Relaxed crystal structures

PbCl4 (P21/c), relaxed in PBE:
{"group": "P2_1/c", "cell": {"a": 7.719, "b": 6.354, "c": 7.431, "beta": 113.43}, "sites": [["Pb", "2a", 0, 0, 0], ["Cl", "4e", 0.1631, 0.2489, 0.318], ["Cl", "4e", 0.2949, 0.8038, 0.1213]]}

PbCl3 (R-3), relaxed in PBE:
{"group": "R-3", "cell": {"a": 6.813, "c": 18.728}, "sites": [["Pb", "3a", 0, 0, 0], ["Pb", "3b", 0, 0, 0.5], ["Cl", "18f", 0.3193, 0.3035, 0.0793]]}

PbCl4 (R-3m), relaxed in PBE:
{"group": "R-3m", "cell": {"a": 4.445, "c": 34.368}, "sites": [["Pb", "3a", 0, 0, 0], ["Cl", "6c", 0, 0, 0.3754], ["Cl", "6c", 0, 0, 0.4707]]}

PbCl4 (P-6m2), relaxed in PBE:
{"group": "P-6m2", "cell": {"a": 4.219, "c": 12.03}, "sites": [["Pb", "1a", 0, 0, 0], ["Cl", "2h", "1/3", "2/3", 0.1398], ["Cl", "2h", "1/3", "2/3", 0.4164]]}

PbCl4 (Pmmn), relaxed in PBE:
{"group": "Pmmn", "origin": 2, "cell": {"a": 4.644, "b": 5.782, "c": 11.777}, "sites": [["Pb", "2a", 0.25, 0.25, 0.1367], ["Cl", "2b", 0.25, 0.75, 0.0476], ["Cl", "2b", 0.25, 0.75, 0.7303], ["Cl", "2b", 0.25, 0.75, 0.4744], ["Cl", "2b", 0.25, 0.75, 0.3015]]}

PbCl4 (P21/m), relaxed in PBE:
{"group": "P2_1/m", "cell": {"a": 7.957, "b": 4.448, "c": 11.868, "beta": 124.57}, "sites": [["Pb", "2e", 0.2514, 0.25, 0.3188], ["Cl", "2e", 0.7343, 0.25, 0.8239], ["Cl", "2e", 0.6759, 0.25, 0.483], ["Cl", "2e", 0.7689, 0.25, 0.2464], ["Cl", "2e", 0.7561, 0.25, 0.0674]]}

PbCl4 (P41212), relaxed in PBE:
{"group": "P4_12_12", "cell": {"a": 8.278, "c": 11.75}, "sites": [["Pb", "4a", 0.3628, 0.3628, 0], ["Cl", "8b", 0.2181, 0.1762, 0.1647], ["Cl", "8b", 0.1975, 0.1951, 0.4119]]}
